Relaxed structures: I-42d CdSnP2(110) on P3221 SiO2(10-11)

2 cells of CdSnP2(110) on 3 of SiO2(10-11), with [1-1-1] along [2-1-1-3]; the film is strained by +3.0% and +0.4% in the plane and −1.5% along its normal. The learned potential PET-MAD placed the film on the substrate, for up to three pairs of terminations. DFT then relaxed up to 6 Å on each side of the interface, with the rest of the substrate held and the rest of the film rigid, and the same atoms of each slab alone.

The interface (22 Cd, 108 O, 44 P, 54 Si and 22 Sn atoms), relaxed in r2SCAN+rVV10:
250
Lattice="2.437 6.8404 0 -12.185 6.8404 0 0 0 56" pbc="T T F"
O -8.968 6.982 7.319
O -4.094 6.982 7.319
O 0.78 6.982 7.319
O -6.568 5.485 7.465
O -1.694 5.485 7.465
O -9.005 12.325 7.465
Si -7.606 6.693 7.929
Si -2.732 6.693 7.929
Si 2.142 6.693 7.929
O -3.172 3.316 8.051
O -10.483 10.157 8.051
O -5.609 10.157 8.051
Si -6.869 4.304 8.508
Si -1.995 4.304 8.508
Si -9.306 11.144 8.508
O -11.675 7.887 8.663
O -6.801 7.887 8.663
O -1.927 7.887 8.663
Si -4.204 2.579 9.056
Si 0.67 2.579 9.056
O -5.615 3.442 9.073
O -0.741 3.442 9.073
Si -6.641 9.419 9.056
O -8.052 10.282 9.073
O -7.765 5.482 9.507
O -2.891 5.482 9.507
O -10.202 12.323 9.507
O -3.419 2.608 10.505
O -10.73 9.449 10.505
O -5.856 9.449 10.505
Si -8.576 5.924 10.897
Si -3.702 5.924 10.897
Si 1.172 5.924 10.897
O -8.772 7.538 10.876
O -3.898 7.538 10.876
O 0.976 7.538 10.876
O -5.158 5.261 11.099
O -0.284 5.261 11.099
O -7.595 12.101 11.099
Si -2.355 1.904 11.515
Si -9.666 8.745 11.515
Si -4.792 8.745 11.515
O -1.33 3.045 12.094
O -7.618 5.372 12.073
O -2.744 5.372 12.073
O -8.641 9.886 12.094
O -3.767 9.886 12.094
O -10.055 12.213 12.073
Si -6.179 4.657 12.221
Si -1.305 4.657 12.221
Si -8.616 11.497 12.221
O -10.51 8.105 12.731
O -5.636 8.105 12.731
O -0.762 8.105 12.731
O -5.636 5.041 13.689
O -0.762 5.041 13.689
O -8.073 11.881 13.689
Si -11.053 8.488 14.199
Si -6.179 8.488 14.199
Si -1.305 8.488 14.199
O -3.767 3.26 14.326
O 1.107 3.26 14.326
O -6.204 10.1 14.326
O -0.345 1.033 14.394
O -7.656 7.874 14.394
O -2.782 7.874 14.394
Si -4.701 4.455 14.871
Si 0.173 4.455 14.871
Si -7.138 11.295 14.871
O -10.093 7.877 15.348
O -5.219 7.877 15.348
O -0.345 7.877 15.348
O -8.641 5.65 15.416
O -3.767 5.65 15.416
O 1.107 5.65 15.416
Si -8.616 7.262 15.543
Si -3.742 7.262 15.543
Si 1.132 7.262 15.543
O -5.636 3.869 16.053
O -0.762 3.869 16.053
O -8.073 10.709 16.053
O -0.762 0.805 17.011
O -8.073 7.645 17.011
O -3.199 7.645 17.011
Si -6.179 4.253 17.521
Si -1.305 4.253 17.521
Si -8.616 11.093 17.521
O -6.204 5.864 17.648
O -1.33 5.864 17.648
O -8.641 12.705 17.648
O -2.782 3.638 17.716
O -10.093 10.478 17.716
O -5.219 10.478 17.716
Si -12.012 7.059 18.192
Si -7.138 7.059 18.192
Si -2.264 7.059 18.192
O -5.219 3.641 18.669
O -0.345 3.641 18.669
O -11.078 8.255 18.738
O -6.204 8.255 18.738
O -1.33 8.255 18.738
O -7.656 10.481 18.669
Si -3.742 3.026 18.864
Si -11.053 9.866 18.864
Si -6.179 9.866 18.864
O -8.073 6.474 19.374
O -3.199 6.474 19.374
O 1.675 6.474 19.374
O -3.199 3.41 20.332
O -10.51 10.25 20.332
O -5.636 10.25 20.332
Si -8.558 6.828 20.867
Si -3.678 6.809 20.88
Si 1.145 6.815 20.868
O -8.608 8.44 20.972
O -3.781 8.421 20.98
O -1.487 1.565 21.089
O -5.108 6.11 21.11
O -0.263 6.067 21.084
O -10.009 6.195 21.133
Si -9.561 9.634 21.467
Si -4.72 9.618 21.492
Si -2.385 2.802 21.614
O -7.555 6.233 21.979
O -2.666 6.296 22.037
O 2.177 6.269 21.985
O -8.615 10.812 22.015
O -6.214 3.931 22.103
O -1.415 3.972 22.148
Si -6.122 5.544 22.233
Si -8.581 12.411 22.227
Si -1.24 5.57 22.273
O -10.616 9.061 22.548
O -5.751 9.032 22.594
O -3.319 2.304 22.87
O -5.614 5.895 23.713
O -0.636 5.929 23.735
O -8.091 12.672 23.75
Si -6.22 9.54 24.041
Si -11.014 9.624 23.997
O 1.474 4.372 24.059
O -5.968 11.135 24.164
Si -3.729 2.556 24.431
O -0.377 2.557 24.407
O -7.759 9.252 24.377
O -3.872 4.143 24.661
Si -9.298 5.509 24.729
Si 0.611 5.577 24.735
O -2.71 8.705 24.817
O -8.37 6.797 24.906
O 1.554 6.89 24.892
O -10.168 8.763 25.043
Si -4.892 5.341 25.05
O -5.346 8.778 25.143
Si -8.639 8.341 25.412
Si -1.046 1.541 25.481
O -2.632 1.944 25.49
O -3.965 6.559 25.585
Si -3.97 8.16 25.679
O -5.979 4.907 26.142
O 0.172 5.178 26.209
O -7.424 11.885 26.24
P 0.136 1.683 27.462
P -9.23 5.39 27.705
Sn -6.801 4.298 27.832
P -2.381 5.013 27.76
Cd -9.206 8.097 27.812
P -4.034 8.681 27.84
Sn -0.066 4.134 27.88
Cd -1.893 7.396 28.352
P 1.524 5.094 29.649
Cd -0.794 0.828 29.687
Cd -5.643 7.802 29.688
Sn -8.23 11.189 29.675
Sn -3.365 4.363 29.922
P -5.736 5.256 29.885
P -8.091 8.683 29.95
P -3.135 1.848 30.102
P -7.025 12.084 31.742
P 0.376 1.74 31.846
Cd 0.394 4.343 31.861
Cd -7.031 4.371 31.927
P -2.058 5.233 31.898
Sn -9.409 7.776 31.904
Sn -2.109 7.754 31.949
P -4.497 8.622 31.892
Sn -0.87 0.944 33.94
Cd -3.296 4.359 33.932
Sn -5.744 7.784 33.94
P -8.148 8.613 33.914
P -0.837 8.613 33.914
Cd -8.169 11.199 33.932
P -5.729 5.25 33.975
P 1.582 5.25 33.975
P 0.365 1.829 35.965
Sn -6.961 4.363 35.998
Sn 0.35 4.363 35.998
P -2.055 5.191 36.026
Cd -9.389 7.776 36.007
Cd -2.078 7.776 36.007
P -4.509 8.669 35.965
P -6.929 12.032 36.026
P -5.711 5.193 38.033
P 1.6 5.193 38.033
Cd -0.858 0.939 38.05
Sn -3.307 4.364 38.058
Cd -5.732 7.779 38.05
P -8.166 8.67 38.094
P -0.855 8.67 38.094
Sn -8.181 11.204 38.058
P 0.382 1.771 40.145
Cd -6.952 4.356 40.126
Cd 0.36 4.356 40.126
P -2.072 5.249 40.083
Sn -9.398 7.783 40.117
Sn -2.087 7.783 40.117
P -4.492 8.611 40.145
P -6.946 12.089 40.083
Sn -0.87 0.944 42.177
Cd -3.296 4.359 42.168
P -5.729 5.25 42.212
P 1.582 5.25 42.212
Sn -5.744 7.784 42.177
P -8.148 8.613 42.151
P -0.837 8.613 42.151
Cd -8.169 11.199 42.168
P 0.326 1.824 44.238
Sn -6.979 4.37 44.217
Sn 0.332 4.37 44.217
Cd -9.416 7.767 44.208
Cd -2.105 7.767 44.208
P -4.548 8.664 44.238
P -2.08 5.18 44.262
P -6.954 12.02 44.262
Sn -3.348 4.336 46.31
P -5.729 5.216 46.251
P 1.582 5.216 46.251
P -8.156 8.641 46.331
P -0.845 8.641 46.331
Sn -8.223 11.177 46.31
Cd -0.83 0.958 46.423
Cd -5.704 7.798 46.423
Cd 0.047 4.071 47.929
Sn -9.819 7.639 47.897
Sn -2.508 7.639 47.897
Cd -4.827 10.911 47.929
P -2.248 5.198 48.416
P -7.122 12.038 48.416
P 0.259 1.668 48.681
P -4.615 8.508 48.681

The strained slab of I-42d CdSnP2(110) alone (22 Cd, 44 P and 22 Sn atoms), relaxed in r2SCAN+rVV10:
88
Lattice="2.437 6.8404 0 -12.185 6.8404 0 0 0 34.56" pbc="T T F"
P 0.202 1.76 6.644
P -4.672 8.6 6.644
P -2.154 5.082 6.923
P -7.028 11.922 6.923
Cd -9.794 7.61 7.418
Cd -2.483 7.61 7.418
Sn 0.061 4.024 7.47
Sn -4.813 10.864 7.47
Cd -0.847 1.014 8.914
Cd -5.721 7.855 8.914
Sn -3.341 4.351 9.019
P -5.718 5.26 9.009
P 1.593 5.26 9.009
Sn -8.215 11.192 9.019
P -8.184 8.655 9.092
P -0.873 8.655 9.092
P 0.37 1.774 11.109
Cd -6.983 4.377 11.133
Cd 0.328 4.377 11.133
P -2.115 5.237 11.066
Sn -9.407 7.775 11.124
Sn -2.096 7.775 11.124
P -4.504 8.615 11.109
P -6.989 12.077 11.066
P -8.158 8.628 13.139
P -0.847 8.628 13.139
Sn -0.88 0.958 13.165
Cd -3.306 4.374 13.156
P -5.739 5.264 13.2
P 1.572 5.264 13.2
Sn -5.754 7.799 13.165
Cd -8.18 11.214 13.156
P 0.354 1.843 15.19
Sn -6.971 4.378 15.223
Sn 0.34 4.378 15.223
Cd -9.399 7.791 15.232
Cd -2.088 7.791 15.232
P -4.52 8.684 15.19
P -2.065 5.206 15.251
P -6.939 12.046 15.251
Cd -0.869 0.954 17.275
Sn -3.317 4.378 17.283
P -5.721 5.208 17.257
P 1.59 5.208 17.257
Cd -5.743 7.794 17.275
P -8.177 8.685 17.318
P -0.865 8.685 17.318
Sn -8.191 11.219 17.283
P -2.083 5.263 19.308
Sn -9.409 7.798 19.341
Sn -2.097 7.798 19.341
P -6.957 12.104 19.308
P 0.372 1.786 19.369
Cd -6.962 4.371 19.35
Cd 0.349 4.371 19.35
P -4.502 8.626 19.369
Sn -0.88 0.958 21.401
Cd -3.306 4.374 21.393
P -5.739 5.264 21.437
P 1.572 5.264 21.437
Sn -5.754 7.799 21.401
P -8.158 8.628 21.376
P -0.847 8.628 21.376
Cd -8.18 11.214 21.393
Sn -6.989 4.385 23.442
Sn 0.322 4.384 23.442
Cd -9.426 7.782 23.432
Cd -2.115 7.782 23.432
P 0.315 1.839 23.463
P -2.09 5.194 23.486
P -4.559 8.679 23.463
P -6.964 12.035 23.486
Sn -3.359 4.351 25.535
P -5.74 5.23 25.476
P 1.572 5.23 25.476
Sn -8.233 11.191 25.535
Cd -0.84 0.972 25.647
Cd -5.714 7.813 25.647
P -8.167 8.656 25.556
P -0.856 8.656 25.556
Sn -9.83 7.653 27.121
Sn -2.518 7.653 27.121
Cd -7.274 4.085 27.153
Cd 0.037 4.085 27.153
P -2.259 5.213 27.641
P -7.133 12.053 27.641
P 0.249 1.682 27.905
P -4.625 8.523 27.905

The interface (22 Cd, 108 O, 44 P, 54 Si and 22 Sn atoms), relaxed in r2SCAN+rVV10:
250
Lattice="2.437 6.8404 0 -12.185 6.8404 0 0 0 56" pbc="T T F"
O -0.618 2.595 6.773
O -7.929 9.435 6.773
O -3.055 9.435 6.773
Si -1.241 3.105 8.066
Si -8.552 9.945 8.066
Si -3.678 9.945 8.066
O -6.097 4.836 8.265
O -1.223 4.836 8.265
O -8.534 11.677 8.265
O -2.802 2.795 8.453
O -10.113 9.635 8.453
O -5.239 9.635 8.453
Si -6.719 5.871 9.228
Si -1.845 5.871 9.228
Si -9.156 12.712 9.228
O -11.034 7.322 9.324
O -6.16 7.322 9.324
O -1.286 7.322 9.324
Si -3.779 2.146 9.515
O -0.416 2.668 9.462
Si -11.091 8.986 9.515
Si -6.216 8.986 9.515
O -7.727 9.509 9.462
O -2.853 9.509 9.462
O -8.015 5.514 10.071
O -3.141 5.514 10.071
O 1.733 5.514 10.071
O -3.243 2.411 11.022
O -10.554 9.251 11.022
O -5.68 9.251 11.022
Si -8.625 5.906 11.544
Si -3.751 5.906 11.544
Si 1.123 5.906 11.544
O -5.261 5.304 11.64
O -0.387 5.304 11.64
O -8.641 7.499 11.648
O -3.767 7.499 11.648
O 1.107 7.499 11.648
O -7.698 12.145 11.64
Si -2.279 1.862 12.174
Si -9.59 8.702 12.174
Si -4.716 8.702 12.174
O -1.33 3.045 12.719
O -7.673 5.252 12.66
O -2.799 5.252 12.66
O -8.641 9.886 12.719
O -3.767 9.886 12.719
O -10.11 12.092 12.66
Si -6.179 4.657 12.846
Si -1.305 4.657 12.846
Si -8.616 11.497 12.846
O -10.51 8.105 13.356
O -5.636 8.105 13.356
O -0.762 8.105 13.356
O -5.636 5.041 14.314
O -0.762 5.041 14.314
O -8.073 11.881 14.314
Si -11.053 8.488 14.824
Si -6.179 8.488 14.824
Si -1.305 8.488 14.824
O -0.345 1.033 15.019
O -3.767 3.26 14.951
O 1.107 3.26 14.951
O -7.656 7.874 15.019
O -2.782 7.874 15.019
O -6.204 10.1 14.951
Si -4.701 4.455 15.495
Si 0.173 4.455 15.495
Si -7.138 11.295 15.495
O -8.641 5.65 16.041
O -3.767 5.65 16.041
O 1.107 5.65 16.041
O -10.093 7.877 15.972
O -5.219 7.877 15.972
O -0.345 7.877 15.972
Si -8.616 7.262 16.167
Si -3.742 7.262 16.167
Si 1.132 7.262 16.167
O -5.636 3.869 16.677
O -0.762 3.869 16.677
O -8.073 10.709 16.677
O -0.762 0.805 17.636
O -8.073 7.645 17.636
O -3.199 7.645 17.636
Si -6.179 4.253 18.145
Si -1.305 4.253 18.145
Si -8.616 11.093 18.145
O -2.782 3.638 18.34
O -6.204 5.864 18.272
O -1.33 5.864 18.272
O -10.093 10.478 18.34
O -5.219 10.478 18.34
O -8.641 12.705 18.272
Si -12.012 7.059 18.817
Si -7.138 7.059 18.817
Si -2.264 7.059 18.817
O -5.219 3.641 19.294
O -0.345 3.641 19.294
O -7.656 10.481 19.294
O -11.078 8.255 19.362
O -6.204 8.255 19.362
O -1.33 8.255 19.362
Si -3.742 3.026 19.489
Si -11.053 9.866 19.489
Si -6.179 9.866 19.489
O -8.073 6.474 19.999
O -3.199 6.474 19.999
O 1.675 6.474 19.999
O -3.199 3.41 20.957
O -10.51 10.25 20.957
O -5.636 10.25 20.957
O -1.236 1.654 21.53
Si -8.504 6.807 21.537
Si -3.701 6.778 21.522
Si 1.226 6.876 21.488
O -8.649 8.419 21.629
O -0.226 6.242 21.712
O -3.943 8.367 21.684
O -9.923 6.102 21.825
O -5.05 5.977 21.887
Si -2.187 2.83 22.079
Si -9.596 9.624 22.126
Si -4.849 9.595 22.2
O -1.265 4.022 22.636
O -2.618 6.31 22.611
O 2.22 6.292 22.612
O -7.465 6.303 22.68
O -8.668 10.792 22.724
O -6.338 3.904 22.791
Si -1.188 5.626 22.848
Si -8.561 12.396 22.9
Si -6.108 5.48 23.014
O -3.124 2.181 23.224
O -10.639 9.063 23.218
O -5.938 9.089 23.299
O -0.649 5.961 24.325
O -8.159 12.689 24.43
O -5.597 5.652 24.565
Si -3.658 2.666 24.653
Si -11.185 9.422 24.682
O -0.529 2.064 24.834
O -3.375 4.258 24.788
O -2.797 9.266 24.812
Si -6.274 9.475 24.837
O 1.122 4.163 24.989
O -6.163 11.074 25.02
O -3.438 6.817 25.37
O -7.752 9.084 25.353
Si -4.252 5.438 25.491
Si -9.536 5.43 25.59
Si 0.183 5.364 25.61
O -10.328 8.574 25.733
O -2.912 1.837 25.823
O -8.509 6.663 25.768
O -5.175 8.765 25.765
Si -3.615 8.353 25.855
Si -1.386 1.362 26.008
O 1.189 6.606 26.053
Si -8.816 8.195 26.182
O -3.078 8.527 27.343
O -0.913 2.04 27.433
Cd -1.327 4.688 27.543
P -8.161 11.756 27.513
P -3.89 4.912 27.771
O -8.934 8.329 27.779
P -6.166 7.914 28.453
Sn -10.389 7.151 28.631
Sn -3.784 7.258 28.745
Cd -6.309 10.447 28.657
P -0.454 1.629 28.963
Cd -4.712 3.691 30.048
P 0.015 4.446 30.035
Sn 0.264 7.015 30.279
P -7.141 4.561 30.404
P -2.1 7.989 30.435
Cd -9.826 10.368 30.534
Sn -7.098 7.098 30.572
P -9.462 7.86 30.794
Sn -1.029 3.674 32.32
P -3.463 4.457 32.328
P -1.092 1.12 32.37
Sn -5.861 10.462 32.434
P -8.309 11.295 32.418
Cd -3.368 7.023 32.462
P -5.781 7.944 32.515
Cd -10.949 6.992 32.647
Sn -4.684 3.651 34.487
P -7.088 4.481 34.461
P 0.223 4.481 34.461
Cd -7.109 7.067 34.479
Cd 0.202 7.067 34.479
P -9.543 7.957 34.522
P -2.232 7.957 34.522
Sn -9.558 10.492 34.487
P -3.449 4.536 36.512
Sn -10.775 7.071 36.545
Sn -3.464 7.071 36.545
P -8.323 11.377 36.512
P -0.994 1.059 36.573
Cd -1.017 3.643 36.554
P -5.868 7.899 36.573
Cd -5.891 10.484 36.554
Cd -4.672 3.647 38.597
P -7.106 4.537 38.641
P 0.205 4.537 38.641
Sn -7.121 7.072 38.605
Sn 0.19 7.072 38.605
P -9.525 7.901 38.58
P -2.214 7.901 38.58
Cd -9.546 10.487 38.597
P -1.012 1.116 40.63
P -5.886 7.957 40.63
Sn -1.027 3.651 40.664
P -3.431 4.479 40.691
Cd -10.765 7.064 40.673
Cd -3.454 7.064 40.673
Sn -5.901 10.491 40.664
P -8.306 11.319 40.691
Sn -4.684 3.651 42.724
P -7.088 4.481 42.698
P 0.223 4.481 42.698
Cd -7.109 7.067 42.715
Cd 0.202 7.067 42.715
Sn -9.558 10.492 42.724
P -9.543 7.957 42.759
P -2.232 7.957 42.759
P -1.02 1.047 44.809
Cd -1.045 3.634 44.755
P -3.488 4.532 44.785
Sn -10.793 7.078 44.764
Sn -3.482 7.078 44.764
P -5.894 7.888 44.809
Cd -5.919 10.475 44.755
P -8.362 11.372 44.785
P -9.543 7.924 46.798
P -2.232 7.924 46.798
P -7.096 4.509 46.879
P 0.215 4.509 46.879
Sn -7.162 7.044 46.857
Sn 0.149 7.044 46.857
Cd -4.643 3.665 46.97
Cd -9.517 10.506 46.97
Sn -1.448 3.506 48.444
Sn -6.322 10.346 48.444
Cd -11.077 6.778 48.476
Cd -3.766 6.779 48.476
P -1.188 1.065 48.963
P -6.062 7.906 48.963
P -3.554 4.375 49.227
P -8.428 11.216 49.227
